Relaxed structures from a DFT study of the aqueous cleavage of the Ga-O bond of Ga(OH)F(H2O)-OGa(OH)2(H2O) (a cluster model of Ga2O3) by HF2⁻; 3 further explicit waters

They can include metastable forms and fragments. Learned potentials proposed many of the starting structures.

The reactants' complex (3 F, 2 Ga, 14 H and 9 O atoms, charge -1, singlet), relaxed in B3LYP-D4 in a continuum of water:
28
pbc="F F F"
O 1.369 -0.715 -1.151
Ga -0.475 -1.131 -0.799
O -1.199 -1.064 -2.488
O -0.62 -2.687 0.17
O -1.091 0.243 0.323
Ga -0.038 1.087 1.604
O 1.129 -0.212 2.359
O 0.868 2.476 0.825
F -1.098 1.602 2.984
F -2.584 1.799 -0.67
F 2.844 -0.944 0.807
O -0.152 -2.437 2.777
O -1.15 1.685 -2.9
O 1.369 1.806 -1.774
H 1.447 0.26 -1.441
H -2.116 -1.376 -2.509
H -0.236 -3.456 -0.279
H -1.804 0.953 -0.143
H 0.629 -1.058 2.611
H 1.228 2.148 -0.856
H 1.545 2.865 1.398
H 1.906 -0.519 1.713
H -0.369 -2.6 1.816
H -1.007 -2.313 3.218
H -1.724 1.868 -2.114
H -1.163 0.7 -2.93
H 0.478 1.857 -2.205
H 2.012 -0.837 -0.348

The products' complex (3 F, 2 Ga, 14 H and 9 O atoms, charge -1, singlet), relaxed in B3LYP-D4 in a continuum of water:
28
pbc="F F F"
O -1.426 -2.536 0.446
Ga -0.132 -1.531 1.309
O 0.877 -2.365 2.601
O 1.135 -1.251 -0.128
O -0.869 0.094 1.812
Ga 0.313 2.098 -1.016
O -2.303 -0.943 -1.566
O 1.872 1.158 -0.529
F 0.257 3.674 -1.966
F 0.314 3.103 0.626
F 0.198 1.116 -2.659
O -1.356 1.275 -0.414
O 0.275 -1.474 -2.629
O 0.928 1.927 2.894
H -1.7 0.505 -0.96
H 0.56 -2.148 3.491
H 1.476 -0.278 -0.23
H 1.843 1.613 2.834
H 0.826 -1.869 -3.321
H -1.62 -1.212 -2.21
H 2.247 1.532 0.282
H -2.113 -1.545 -0.798
H -1.212 0.868 0.52
H -0.222 0.656 2.297
H 0.81 -1.488 -1.046
H 0.323 -0.488 -2.755
H -2.071 -2.914 1.063
H 0.771 2.425 2.052

An intermediate (3 F, 2 Ga, 14 H and 9 O atoms, charge -1, singlet), relaxed in B3LYP-D4 in a continuum of water:
28
pbc="F F F"
O 1.971 1.584 -0.242
Ga 1.207 0.608 1.132
O 1.627 -1.215 1.117
O 1.449 1.371 2.786
O -0.654 0.383 0.776
Ga -1.539 -0.455 -0.803
O 0.221 -1.48 -1.16
O -0.87 0.998 -2.072
F -3.072 0.548 -0.397
F -2.324 -1.389 -2.224
F 1.477 0.196 -2.57
O -2.103 -1.995 0.437
O -0.09 3.254 -0.797
O -0.292 -2.715 2.2
H 1.899 1.085 -1.088
H 2.572 -1.419 1.168
H 1.68 2.309 2.715
H -1.209 1.11 1.097
H 0.801 -0.922 -1.774
H -0.734 1.872 -1.617
H 0.057 0.754 -2.395
H 0.774 -1.588 -0.341
H -2.331 -2.791 -0.07
H -1.424 -2.28 1.127
H 0.75 2.763 -0.582
H 0.173 3.968 -1.396
H -0.506 -2.373 3.081
H 0.491 -2.182 1.892

An intermediate (3 F, 2 Ga, 14 H and 9 O atoms, charge -1, singlet), relaxed in B3LYP-D4 in a continuum of water:
28
pbc="F F F"
O 1.737 -1.641 0.511
Ga 0.057 -1.385 1.306
O -1.318 -2.13 0.319
O -0.041 -1.937 3.061
O -0.192 0.492 1.183
Ga 0.634 1.921 0.014
O 0.137 0.788 -1.604
O 2.438 0.864 0.147
F -1.038 2.815 -0.184
F 1.57 3.107 -1.104
F 1.058 2.839 1.607
O -3.386 1.668 0.061
O -2.25 -0.353 -1.47
O 1.666 -1.369 -2.157
H 2.304 -2.264 0.99
H -1.101 -3.012 -0.018
H 0.708 -1.609 3.58
H -0.31 0.889 2.06
H 0.739 0.028 -1.831
H 2.967 0.961 -0.661
H 2.309 -0.121 0.291
H -0.786 0.39 -1.566
H -2.509 2.128 0.04
H -3.502 1.39 0.982
H -1.97 -1.061 -0.831
H -2.761 0.29 -0.925
H 1.722 -1.646 -1.206
H 1.119 -2.041 -2.59
